Relaxed structures from a DFT study of BHF2 adsorbed on Mo(321)

They can include metastable forms and reference structures, such as a clean host or a free molecule. Learned potentials proposed many of the starting structures, and made any amorphous part.

A slab (BF2HMo66), relaxed in rev-vdW-DF2 with the first 30 atoms held:
70
Lattice="9.9571 0 0 -1.9914 11.1768 0 0 0 22.5" pbc="T T F"
Mo 0 0 6
Mo 7.966 1.863 6
Mo 5.974 3.726 6
Mo 3.983 5.588 6
Mo 1.991 7.451 6
Mo 0 9.314 6
Mo 2.987 0.532 6.841
Mo 0.996 2.395 6.841
Mo 8.961 4.258 6.841
Mo 6.97 6.121 6.841
Mo 4.978 7.983 6.841
Mo 2.987 9.846 6.841
Mo 5.974 1.065 7.683
Mo 3.983 2.927 7.683
Mo 1.991 4.79 7.683
Mo 0 6.653 7.683
Mo 7.966 8.516 7.683
Mo 5.974 10.379 7.683
Mo 8.961 1.597 8.525
Mo 6.97 3.46 8.525
Mo 4.978 5.322 8.525
Mo 2.987 7.185 8.525
Mo 0.996 9.048 8.525
Mo -0.996 10.911 8.525
Mo 3.983 0.266 9.366
Mo 1.991 2.129 9.366
Mo 0 3.992 9.366
Mo 7.966 5.854 9.366
Mo 5.974 7.717 9.366
Mo 3.983 9.58 9.366
Mo 6.995 0.79 10.22
Mo 5.002 2.653 10.225
Mo 3.01 4.513 10.219
Mo 1.018 6.374 10.214
Mo -0.973 8.242 10.207
Mo 6.994 10.107 10.217
Mo 0.038 1.314 11.078
Mo 8.002 3.162 11.052
Mo 6.021 5.026 11.08
Mo 4.024 6.886 11.073
Mo 2.032 8.751 11.067
Mo 0.045 10.622 11.06
Mo 3.032 1.847 11.914
Mo 1.034 3.715 11.923
Mo -0.966 5.566 11.901
Mo 7.008 7.437 11.899
Mo 5.015 9.287 11.9
Mo 3.027 11.15 11.901
Mo 7.997 0.513 12.769
Mo 6.012 2.374 12.768
Mo 4.013 4.23 12.791
Mo 2.018 6.091 12.772
Mo 0.029 7.97 12.756
Mo 7.997 9.83 12.768
Mo 1.002 1.048 13.461
Mo 6.947 4.829 13.468
Mo 4.942 6.676 13.487
Mo 2.95 8.526 13.483
Mo 0.973 10.383 13.482
Mo 8.976 2.925 13.551
Mo 4 1.552 14.223
Mo -0.033 5.382 14.24
Mo 7.936 7.209 14.218
Mo 5.944 9.016 14.219
Mo 3.97 10.875 14.219
Mo 1.986 3.392 14.269
H 8.822 2.644 15.504
B -0.142 3.456 15.701
F 0.957 2.855 16.367
F -0.537 4.614 16.429

A slab (BF2HMo66), relaxed in rev-vdW-DF2 with the first 30 atoms held:
70
Lattice="9.9571 0 0 -1.9914 11.1768 0 0 0 22.5" pbc="T T F"
Mo 0 0 6
Mo 7.966 1.863 6
Mo 5.974 3.726 6
Mo 3.983 5.588 6
Mo 1.991 7.451 6
Mo 0 9.314 6
Mo 2.987 0.532 6.841
Mo 0.996 2.395 6.841
Mo 8.961 4.258 6.841
Mo 6.97 6.121 6.841
Mo 4.978 7.983 6.841
Mo 2.987 9.846 6.841
Mo 5.974 1.065 7.683
Mo 3.983 2.927 7.683
Mo 1.991 4.79 7.683
Mo 0 6.653 7.683
Mo 7.966 8.516 7.683
Mo 5.974 10.379 7.683
Mo 8.961 1.597 8.525
Mo 6.97 3.46 8.525
Mo 4.978 5.322 8.525
Mo 2.987 7.185 8.525
Mo 0.996 9.048 8.525
Mo -0.996 10.911 8.525
Mo 3.983 0.266 9.366
Mo 1.991 2.129 9.366
Mo 0 3.992 9.366
Mo 7.966 5.854 9.366
Mo 5.974 7.717 9.366
Mo 3.983 9.58 9.366
Mo 6.994 0.794 10.217
Mo 5.004 2.654 10.216
Mo 3.011 4.518 10.222
Mo 1.015 6.375 10.218
Mo -0.973 8.238 10.217
Mo 6.992 10.108 10.206
Mo 0.045 1.308 11.064
Mo 8.01 3.174 11.072
Mo 6.019 5.023 11.077
Mo 4.023 6.89 11.071
Mo 2.033 8.749 11.076
Mo 0.039 10.615 11.067
Mo 3.029 1.838 11.9
Mo 1.036 3.714 11.914
Mo -0.964 5.579 11.927
Mo 6.983 7.438 11.866
Mo 5.015 9.302 11.901
Mo 3.024 11.152 11.9
Mo 7.995 0.515 12.767
Mo 6.008 2.378 12.767
Mo 4.016 4.236 12.767
Mo 2.015 6.088 12.795
Mo 0.027 7.955 12.768
Mo 7.99 9.829 12.76
Mo 0.972 1.073 13.479
Mo 8.961 2.942 13.47
Mo 6.954 4.788 13.51
Mo 4.958 6.691 13.457
Mo 2.953 8.543 13.483
Mo 0.958 10.393 13.482
Mo 3.97 1.564 14.217
Mo 1.999 3.42 14.23
Mo 7.918 7.211 14.234
Mo 5.957 9.064 14.237
Mo 3.968 10.873 14.22
Mo 0.023 5.247 14.297
B 7.95 5.585 15.858
H 7.601 6.847 16.094
F 6.997 4.707 16.303
F -0.727 5.314 16.458

A slab (BF2HMo66), relaxed in rev-vdW-DF2 with the first 30 atoms held:
70
Lattice="9.9571 0 0 -1.9914 11.1768 0 0 0 22.5" pbc="T T F"
Mo 0 0 6
Mo 7.966 1.863 6
Mo 5.974 3.726 6
Mo 3.983 5.588 6
Mo 1.991 7.451 6
Mo 0 9.314 6
Mo 2.987 0.532 6.841
Mo 0.996 2.395 6.841
Mo 8.961 4.258 6.841
Mo 6.97 6.121 6.841
Mo 4.978 7.983 6.841
Mo 2.987 9.846 6.841
Mo 5.974 1.065 7.683
Mo 3.983 2.927 7.683
Mo 1.991 4.79 7.683
Mo 0 6.653 7.683
Mo 7.966 8.516 7.683
Mo 5.974 10.379 7.683
Mo 8.961 1.597 8.525
Mo 6.97 3.46 8.525
Mo 4.978 5.322 8.525
Mo 2.987 7.185 8.525
Mo 0.996 9.048 8.525
Mo -0.996 10.911 8.525
Mo 3.983 0.266 9.366
Mo 1.991 2.129 9.366
Mo 0 3.992 9.366
Mo 7.966 5.854 9.366
Mo 5.974 7.717 9.366
Mo 3.983 9.58 9.366
Mo 6.995 0.791 10.216
Mo 5.002 2.655 10.222
Mo 3.006 4.513 10.218
Mo 1.018 6.375 10.216
Mo -0.974 8.245 10.206
Mo 6.995 10.108 10.217
Mo 0.044 1.311 11.072
Mo 8.01 3.16 11.077
Mo 6.014 5.027 11.071
Mo 4.024 6.886 11.075
Mo 2.031 8.752 11.067
Mo 0.045 10.622 11.064
Mo 3.028 1.851 11.915
Mo 1.027 3.716 11.927
Mo -0.983 5.576 11.867
Mo 7.007 7.439 11.901
Mo 5.016 9.289 11.9
Mo 3.029 11.151 11.9
Mo 7.999 0.514 12.767
Mo 6.008 2.373 12.767
Mo 4.007 4.226 12.795
Mo 2.019 6.092 12.768
Mo 0.025 7.966 12.759
Mo 7.995 9.829 12.767
Mo 0.995 1.079 13.47
Mo 8.946 2.926 13.51
Mo 6.95 4.828 13.457
Mo 4.944 6.681 13.483
Mo 2.949 8.53 13.481
Mo 0.972 10.387 13.479
Mo 3.991 1.557 14.23
Mo -0.049 5.353 14.236
Mo 7.95 7.201 14.238
Mo 5.96 9.01 14.219
Mo 3.969 10.878 14.216
Mo 2.011 3.385 14.295
B -0.02 3.716 15.851
H -0.368 4.976 16.093
F 8.976 2.837 16.28
F 1.253 3.436 16.459

A slab (BF2HMo66), relaxed in rev-vdW-DF2 with the first 30 atoms held:
70
Lattice="9.9571 0 0 -1.9914 11.1768 0 0 0 22.5" pbc="T T F"
Mo 0 0 6
Mo 7.966 1.863 6
Mo 5.974 3.726 6
Mo 3.983 5.588 6
Mo 1.991 7.451 6
Mo 0 9.314 6
Mo 2.987 0.532 6.841
Mo 0.996 2.395 6.841
Mo 8.961 4.258 6.841
Mo 6.97 6.121 6.841
Mo 4.978 7.983 6.841
Mo 2.987 9.846 6.841
Mo 5.974 1.065 7.683
Mo 3.983 2.927 7.683
Mo 1.991 4.79 7.683
Mo 0 6.653 7.683
Mo 7.966 8.516 7.683
Mo 5.974 10.379 7.683
Mo 8.961 1.597 8.525
Mo 6.97 3.46 8.525
Mo 4.978 5.322 8.525
Mo 2.987 7.185 8.525
Mo 0.996 9.048 8.525
Mo -0.996 10.911 8.525
Mo 3.983 0.266 9.366
Mo 1.991 2.129 9.366
Mo 0 3.992 9.366
Mo 7.966 5.854 9.366
Mo 5.974 7.717 9.366
Mo 3.983 9.58 9.366
Mo 6.99 0.782 10.205
Mo 4.998 2.654 10.217
Mo 3.008 4.513 10.217
Mo 1.017 6.381 10.217
Mo -0.97 8.237 10.215
Mo 6.989 10.105 10.215
Mo 8.001 3.157 11.048
Mo 0.042 1.313 11.08
Mo 6.016 5.033 11.069
Mo 4.022 6.896 11.075
Mo 2.039 8.76 11.075
Mo 0.045 10.617 11.067
Mo 3.01 1.837 11.912
Mo 1.033 3.708 11.912
Mo -0.956 5.551 11.913
Mo 7.016 7.424 11.901
Mo 5.019 9.286 11.914
Mo 3.034 11.154 11.901
Mo 5.963 2.392 12.72
Mo 7.991 0.527 12.786
Mo 3.994 4.25 12.774
Mo 2.022 6.115 12.775
Mo 0.037 7.965 12.773
Mo 8.006 9.818 12.758
Mo 0.986 1.055 13.49
Mo 6.924 4.817 13.477
Mo 4.96 6.671 13.489
Mo 2.97 8.561 13.499
Mo 1.005 10.383 13.487
Mo 8.889 2.896 13.558
Mo 3.951 1.594 14.201
Mo 1.967 3.456 14.222
Mo -0.014 5.315 14.223
Mo 7.957 7.16 14.226
Mo 5.983 8.997 14.22
Mo 4.066 10.938 14.271
B 8.237 1.26 15.189
H 8.378 2.595 15.325
F 9.247 0.615 15.887
F 6.983 1 15.915

A slab (BF2HMo66), relaxed in rev-vdW-DF2 with the first 30 atoms held:
70
Lattice="9.9571 0 0 -1.9914 11.1768 0 0 0 22.5" pbc="T T F"
Mo 0 0 6
Mo 7.966 1.863 6
Mo 5.974 3.726 6
Mo 3.983 5.588 6
Mo 1.991 7.451 6
Mo 0 9.314 6
Mo 2.987 0.532 6.841
Mo 0.996 2.395 6.841
Mo 8.961 4.258 6.841
Mo 6.97 6.121 6.841
Mo 4.978 7.983 6.841
Mo 2.987 9.846 6.841
Mo 5.974 1.065 7.683
Mo 3.983 2.927 7.683
Mo 1.991 4.79 7.683
Mo 0 6.653 7.683
Mo 7.966 8.516 7.683
Mo 5.974 10.379 7.683
Mo 8.961 1.597 8.525
Mo 6.97 3.46 8.525
Mo 4.978 5.322 8.525
Mo 2.987 7.185 8.525
Mo 0.996 9.048 8.525
Mo -0.996 10.911 8.525
Mo 3.983 0.266 9.366
Mo 1.991 2.129 9.366
Mo 0 3.992 9.366
Mo 7.966 5.854 9.366
Mo 5.974 7.717 9.366
Mo 3.983 9.58 9.366
Mo 6.993 0.791 10.217
Mo 5.001 2.654 10.216
Mo 3.011 4.511 10.216
Mo 1.012 6.379 10.211
Mo -0.976 8.24 10.207
Mo 6.995 10.112 10.214
Mo 0.04 1.31 11.068
Mo 8.013 3.173 11.078
Mo 6.022 5.03 11.071
Mo 4.021 6.888 11.054
Mo 2.031 8.758 11.076
Mo 0.046 10.611 11.08
Mo 6.986 7.434 11.849
Mo 3.024 1.825 11.908
Mo 1.03 3.707 11.912
Mo -0.954 5.572 11.922
Mo 5.011 9.296 11.905
Mo 3.023 11.158 11.914
Mo 7.971 9.838 12.741
Mo 7.983 0.527 12.772
Mo 6.008 2.39 12.766
Mo 4.01 4.238 12.771
Mo 2.022 6.093 12.763
Mo 0.024 7.974 12.764
Mo 0.961 1.085 13.473
Mo 8.959 2.972 13.498
Mo 6.953 4.823 13.493
Mo 4.967 6.663 13.466
Mo 2.995 8.531 13.458
Mo 0.953 10.382 13.552
Mo 3.972 1.565 14.213
Mo 1.98 3.441 14.233
Mo 7.951 7.21 14.213
Mo 5.95 9.049 14.226
Mo 3.996 10.892 14.23
Mo 0.089 5.313 14.284
B -0.156 7.959 15.377
H -1.426 8.052 15.808
F 0.484 9.143 15.755
F 0.468 6.846 16.044
